Relaxed structures: F-43m ScPtSb(110) on Fd-3m Si(110)

2 cells of ScPtSb(110) on 3 of Si(110), with [001] along [1-1-2]; the film is strained by +4.9% and +4.9% in the plane and −3.7% along its normal. The learned potential PET-MAD placed the film on the substrate, for up to three pairs of terminations. DFT then relaxed up to 6 Å on each side of the interface, with the rest of the substrate held and the rest of the film rigid, and the same atoms of each slab alone.

The interface (6 H, 20 Pt, 20 Sb, 20 Sc and 72 Si atoms), relaxed in r2SCAN+rVV10:
138
Lattice="3.8403 5.431 0 -7.6806 5.431 0 0 0 57.6" pbc="T T F"
H 0.008 2.223 6.824
H -5.749 4.58 6.824
H -1.909 4.58 6.824
H 1.932 4.58 6.824
H -3.832 7.654 6.824
H 0.008 7.654 6.824
Si 0.008 1.355 8.041
Si -5.753 5.451 8.04
Si -1.913 5.451 8.04
Si 1.927 5.451 8.04
Si -3.832 6.786 8.041
Si 0.008 6.786 8.041
Si -3.835 2.723 9.94
Si 0.006 2.723 9.94
Si -5.754 4.077 9.939
Si -1.914 4.077 9.939
Si 1.927 4.077 9.939
Si -3.835 8.154 9.94
Si 0.004 1.359 11.853
Si -5.758 5.435 11.854
Si -1.918 5.435 11.854
Si 1.922 5.435 11.854
Si -3.836 6.79 11.853
Si 0.004 6.79 11.853
Si -3.84 2.716 13.767
Si 0 2.716 13.767
Si -5.76 4.073 13.767
Si -1.92 4.073 13.767
Si 1.92 4.073 13.767
Si -3.84 8.146 13.767
Si 0 1.358 15.687
Si -5.76 5.431 15.687
Si -1.92 5.431 15.687
Si 1.92 5.431 15.687
Si -3.84 6.789 15.687
Si 0 6.789 15.687
Si -3.84 2.716 17.608
Si 0 2.716 17.608
Si -5.76 4.073 17.608
Si -1.92 4.073 17.608
Si 1.92 4.073 17.608
Si -3.84 8.146 17.608
Si 0 1.358 19.528
Si -5.76 5.431 19.528
Si -1.92 5.431 19.528
Si 1.92 5.431 19.528
Si -3.84 6.789 19.528
Si 0 6.789 19.528
Si -3.84 2.716 21.448
Si 0 2.716 21.448
Si -5.76 4.073 21.448
Si -1.92 4.073 21.448
Si 1.92 4.073 21.448
Si -3.84 8.146 21.448
Si 0 1.358 23.368
Si -5.76 5.431 23.368
Si -1.92 5.431 23.368
Si 1.92 5.431 23.368
Si -3.84 6.789 23.368
Si 0 6.789 23.368
Si -3.847 2.734 25.279
Si 0.006 2.709 25.302
Si -1.906 4.068 25.289
Si 1.916 4.078 25.297
Si -3.85 8.123 25.298
Si -1.938 9.481 25.266
Si -5.803 5.421 27.15
Si -0.006 1.377 27.239
Si -1.878 5.419 27.223
Si 1.895 5.478 27.19
Si -3.857 6.688 27.189
Si 0.011 6.838 27.216
Si -3.973 8.26 28.878
Si -3.906 2.816 29.102
Si -1.706 4.019 29.12
Si 1.841 4.193 29.128
Si -1.999 9.517 29.085
Si 0.119 2.499 29.318
Sc -6.654 5.689 31.098
Pt 2.216 5.292 31.244
Sb -0.735 5.398 31.234
Pt -1.336 8.017 31.217
Sc -2.343 2.426 31.279
Sb -4.154 8.048 31.468
Sc 1.26 3.892 33.349
Pt -1.541 3.921 33.427
Sb -4.408 4.002 33.359
Pt -5.476 6.636 33.419
Sb -0.612 1.241 33.47
Sc -2.508 6.599 33.451
Sc -2.577 2.545 35.562
Sc -6.395 5.23 35.552
Sb -0.571 5.328 35.571
Pt 2.247 5.251 35.564
Sb -4.434 8.036 35.556
Pt -1.573 8.004 35.563
Sb -0.591 1.244 37.711
Pt -1.583 3.914 37.713
Sc 1.278 3.89 37.712
Sb -4.431 3.96 37.711
Pt -5.423 6.629 37.713
Sc -2.562 6.606 37.712
Sc -2.562 2.533 39.871
Sc -6.402 5.248 39.871
Sb -0.591 5.317 39.87
Pt 2.257 5.271 39.872
Sb -4.431 8.033 39.87
Pt -1.583 7.987 39.872
Sb -0.591 1.244 42.029
Pt -1.583 3.914 42.031
Sc 1.278 3.89 42.03
Sb -4.431 3.96 42.029
Pt -5.423 6.629 42.031
Sc -2.562 6.606 42.03
Sc -2.562 2.533 44.189
Sc -6.402 5.248 44.189
Sb -0.591 5.317 44.188
Pt 2.257 5.271 44.19
Sb -4.431 8.033 44.188
Pt -1.583 7.987 44.19
Sb -0.591 1.244 46.347
Pt -1.583 3.914 46.349
Sc 1.278 3.89 46.348
Sb -4.431 3.96 46.347
Pt -5.423 6.629 46.349
Sc -2.562 6.606 46.348
Sc -2.584 2.502 48.52
Sc -6.424 5.217 48.52
Sb -0.575 5.344 48.485
Pt 2.237 5.25 48.513
Pt -1.604 7.966 48.513
Sb -4.415 8.059 48.485
Pt -1.612 3.875 50.442
Pt -5.452 6.59 50.442
Sc 1.179 3.75 50.482
Sc -2.661 6.465 50.482
Sb -0.606 1.227 50.794
Sb -4.446 3.942 50.794

The strained slab of F-43m ScPtSb(110) alone (20 Pt, 20 Sb and 20 Sc atoms), relaxed in r2SCAN+rVV10:
60
Lattice="3.8403 5.431 0 -7.6806 5.431 0 0 0 33.6" pbc="T T F"
Sb -0.625 5.262 6.986
Sb -4.465 7.978 6.986
Sc -2.657 2.389 7.259
Sc -6.497 5.104 7.259
Pt 2.251 5.256 7.354
Pt -1.589 7.972 7.354
Sc 1.252 3.843 9.232
Sc -2.589 6.558 9.232
Sb -0.571 1.265 9.284
Pt -1.626 3.846 9.275
Sb -4.411 3.981 9.284
Pt -5.467 6.561 9.275
Sc -2.581 2.495 11.42
Sc -6.421 5.211 11.42
Sb -0.594 5.306 11.394
Pt 2.255 5.262 11.42
Sb -4.434 8.021 11.394
Pt -1.585 7.978 11.42
Sb -0.591 1.235 13.556
Pt -1.583 3.905 13.558
Sc 1.278 3.881 13.558
Sb -4.431 3.951 13.556
Pt -5.423 6.62 13.558
Sc -2.562 6.597 13.558
Sc -2.562 2.524 15.717
Sc -6.402 5.239 15.717
Sb -0.591 5.309 15.716
Pt 2.257 5.263 15.717
Sb -4.431 8.024 15.716
Pt -1.583 7.978 15.717
Sb -0.591 1.235 17.874
Pt -1.583 3.905 17.876
Sc 1.278 3.881 17.875
Sb -4.431 3.951 17.874
Pt -5.423 6.62 17.876
Sc -2.562 6.597 17.875
Sc -2.562 2.524 20.035
Sc -6.402 5.239 20.035
Sb -0.591 5.309 20.033
Pt 2.257 5.263 20.035
Sb -4.431 8.024 20.033
Pt -1.583 7.978 20.035
Sb -0.591 1.235 22.192
Pt -1.583 3.905 22.194
Sc 1.278 3.881 22.194
Sb -4.431 3.951 22.192
Pt -5.423 6.62 22.194
Sc -2.562 6.597 22.194
Sb -0.574 5.335 24.331
Sb -4.415 8.05 24.331
Sc -2.584 2.493 24.365
Sc -6.424 5.209 24.365
Pt 2.237 5.242 24.358
Pt -1.603 7.957 24.358
Sc 1.179 3.741 26.327
Pt -1.611 3.866 26.287
Sc -2.661 6.457 26.327
Pt -5.452 6.582 26.287
Sb -0.606 1.218 26.639
Sb -4.446 3.933 26.639
